Relaxed structures: P41212 SiO2(001) on P42/nmc ZrO2(001)

1 cell of SiO2(001) on 2 of ZrO2(001), with [010] along [110]; the film is strained by +2.7% and +2.7% in the plane and −1.0% along its normal. The learned potential PET-MAD placed the film on the substrate, for up to three pairs of terminations. DFT then relaxed up to 6 Å on each side of the interface, with the rest of the substrate held and the rest of the film rigid, and the same atoms of each slab alone.

The strained slab of P41212 SiO2(001) alone (22 O and 11 Si atoms), relaxed in r2SCAN+rVV10:
33
Lattice="3.5958 3.5958 0 -3.5958 3.5958 0 0 0 32" pbc="T T F"
O -2.103 3.458 6.92
Si -1.008 4.182 7.668
O 0.493 3.688 7.944
O -1.204 5.521 8.539
Si 1.153 2.788 9.112
O 0.005 1.809 9.684
O 1.699 3.7 10.32
Si -0.96 1.295 10.863
O -1.915 2.504 11.35
O -0.069 0.756 12.1
Si -2.436 3.42 12.575
O -1.212 4.362 13.048
O 0.662 6.083 13.796
Si -0.284 4.862 14.271
O 0.66 3.638 14.741
O -1.217 5.358 15.493
Si 1.159 2.711 15.966
O -0.066 1.771 16.439
O 1.657 3.646 17.186
Si -0.993 1.27 17.663
O -1.937 2.49 18.136
O -0.058 0.773 18.883
Si -2.436 3.42 19.359
O -1.212 4.362 19.832
O 0.644 6.102 20.588
Si -0.307 4.885 21.063
O 0.628 3.684 21.589
O -1.259 5.391 22.262
Si 1.172 2.776 22.8
O -0.066 1.903 23.365
O 1.808 3.69 23.972
Si -0.298 0.604 24.289
O -2.851 3.533 25.154

The interface (50 O, 11 Si and 14 Zr atoms), relaxed in r2SCAN+rVV10:
75
Lattice="3.5958 3.5958 0 -3.5958 3.5958 0 0 0 50.4" pbc="T T F"
O -1.817 3.603 7.015
O 1.779 3.603 7.015
Zr 1.781 1.804 7.963
Zr 1.781 5.4 7.963
O -0.016 1.808 8.9
O -0.016 5.404 8.9
O -1.815 3.605 9.632
O 1.781 3.605 9.632
Zr -0.019 3.597 10.603
Zr 3.577 3.597 10.603
O -0.007 1.799 11.608
O -0.007 5.395 11.608
O -1.8 3.596 12.213
O 1.796 3.596 12.213
Zr -1.798 1.798 13.222
Zr 1.798 1.798 13.222
O 0 1.798 14.263
O 0 5.394 14.263
O -1.798 3.596 14.782
O 1.798 3.596 14.782
Zr 0 0 15.823
Zr 0 3.596 15.823
O 0 1.798 16.864
O 0 5.394 16.864
O -1.798 3.596 17.382
O 1.798 3.596 17.382
Zr -1.798 1.798 18.423
Zr 1.798 1.798 18.423
O -0.003 1.949 19.407
O 0.002 5.307 19.465
O -1.874 3.617 19.955
O 1.897 3.593 20.108
Zr -0.043 3.575 20.918
Zr 0.051 7.084 21.173
O 0.202 1.82 22.021
O 0.328 5.258 22.066
O -1.623 3.596 22.51
O 2.324 3.527 23.011
Zr -1.446 1.881 23.617
Zr -1.662 5.236 23.749
O 0.246 2.086 24.592
O 0.22 5.27 24.764
O -1.862 3.561 25.152
Si 0.6 6.343 25.943
O 2.89 3.607 26.381
O 1.188 5.515 27.209
Si 2.055 4.221 27.638
O 1.077 3.051 28.159
O -0.539 1.07 28.82
Si 0.616 2.066 29.348
O -1.749 4.736 29.828
O 0.068 2.956 30.582
Si -0.844 4.201 31.053
O 0.098 5.425 31.527
O -1.778 3.703 32.275
Si 0.597 6.353 32.75
O 2.97 3.701 33.22
O 1.094 5.419 33.971
Si 2.042 4.2 34.445
O 1.103 2.975 34.917
O -0.619 1.102 35.665
Si 0.601 2.048 36.142
O -1.774 4.699 36.615
O 0.104 2.983 37.362
Si -0.844 4.201 37.838
O 0.098 5.425 38.311
O -1.776 3.706 39.064
Si 0.612 6.338 39.537
O 2.981 3.671 40.031
O 1.139 5.423 40.756
Si 2.086 4.225 41.26
O 1.117 3.046 41.795
O -0.509 1.134 42.427
Si 0.98 1.69 42.638
O -1.498 4.591 43.383

The strained slab of P41212 SiO2(001) alone (22 O and 11 Si atoms), relaxed in r2SCAN+rVV10:
33
Lattice="3.5958 3.5958 0 -3.5958 3.5958 0 0 0 32" pbc="T T F"
O -1.468 3.837 7.112
Si -2.605 3.126 7.809
O 3.099 3.685 8.015
O 1.111 5.353 8.637
Si 2.095 4.19 9.175
O 1.163 2.989 9.7
O -0.611 1.161 10.406
Si 0.62 2.077 10.909
O -1.784 4.696 11.398
O 0.111 2.997 12.136
Si -0.843 4.206 12.616
O 0.099 5.43 13.09
O -1.777 3.708 13.838
Si 0.598 6.358 14.312
O 2.971 3.706 14.783
O 1.095 5.425 15.534
Si 2.043 4.206 16.008
O 1.103 2.981 16.48
O -0.618 1.107 17.228
Si 0.602 2.054 17.704
O -1.773 4.705 18.178
O 0.105 2.988 18.925
Si -0.843 4.206 19.401
O 0.099 5.43 19.874
O -1.775 3.711 20.627
Si 0.612 6.343 21.1
O 2.982 3.676 21.594
O 1.139 5.428 22.319
Si 2.087 4.23 22.822
O 1.118 3.051 23.358
O -0.508 1.139 23.99
Si 0.981 1.695 24.201
O -1.497 4.596 24.946
